Relaxed crystal structures

Hg2TiTe4 (I-4), relaxed in r2SCAN+rVV10:
{"group": "I-4", "cell": {"a": 6.181, "c": 12.216}, "sites": [["Hg", "2a", 0, 0, 0], ["Hg", "2c", 0, 0.5, 0.25], ["Ti", "2b", 0, 0, 0.5], ["Te", "8g", 0.205, 0.2638, 0.6323]]}

PbHgSiTe4 (I-4), relaxed in r2SCAN+rVV10:
{"group": "I-4", "cell": {"a": 7.256, "c": 8.605}, "sites": [["Pb", "2a", 0, 0, 0], ["Hg", "2c", 0, 0.5, 0.25], ["Si", "2b", 0, 0, 0.5], ["Te", "8g", 0.1854, 0.2189, 0.6635]]}

HgZnSiTe4 (I-4), relaxed in r2SCAN+rVV10:
{"group": "I-4", "cell": {"a": 6.041, "c": 11.744}, "sites": [["Hg", "2a", 0, 0, 0], ["Zn", "2c", 0, 0.5, 0.25], ["Si", "2b", 0, 0, 0.5], ["Te", "8g", 0.209, 0.2454, 0.6374]]}

HgB2Te4 (I-4), relaxed in r2SCAN:
{"group": "I-4", "cell": {"a": 6.001, "c": 10.179}, "sites": [["Hg", "2a", 0, 0, 0], ["B", "2c", 0, 0.5, 0.25], ["B", "2b", 0, 0, 0.5], ["Te", "8g", 0.2277, 0.1964, 0.6398]]}

CuHgTaTe4 (I-4), relaxed in r2SCAN+rVV10:
{"group": "I-4", "cell": {"a": 6.103, "c": 11.934}, "sites": [["Hg", "2a", 0, 0, 0], ["Cu", "2c", 0, 0.5, 0.25], ["Ta", "2b", 0, 0, 0.5], ["Te", "8g", 0.2272, 0.241, 0.6399]]}

HgZnSiTe4 (I-4), relaxed in r2SCAN+rVV10:
{"group": "I-4", "cell": {"a": 5.922, "c": 12.252}, "sites": [["Zn", "2a", 0, 0, 0], ["Hg", "2c", 0, 0.5, 0.25], ["Si", "2b", 0, 0, 0.5], ["Te", "8g", 0.2071, 0.2706, 0.6254]]}
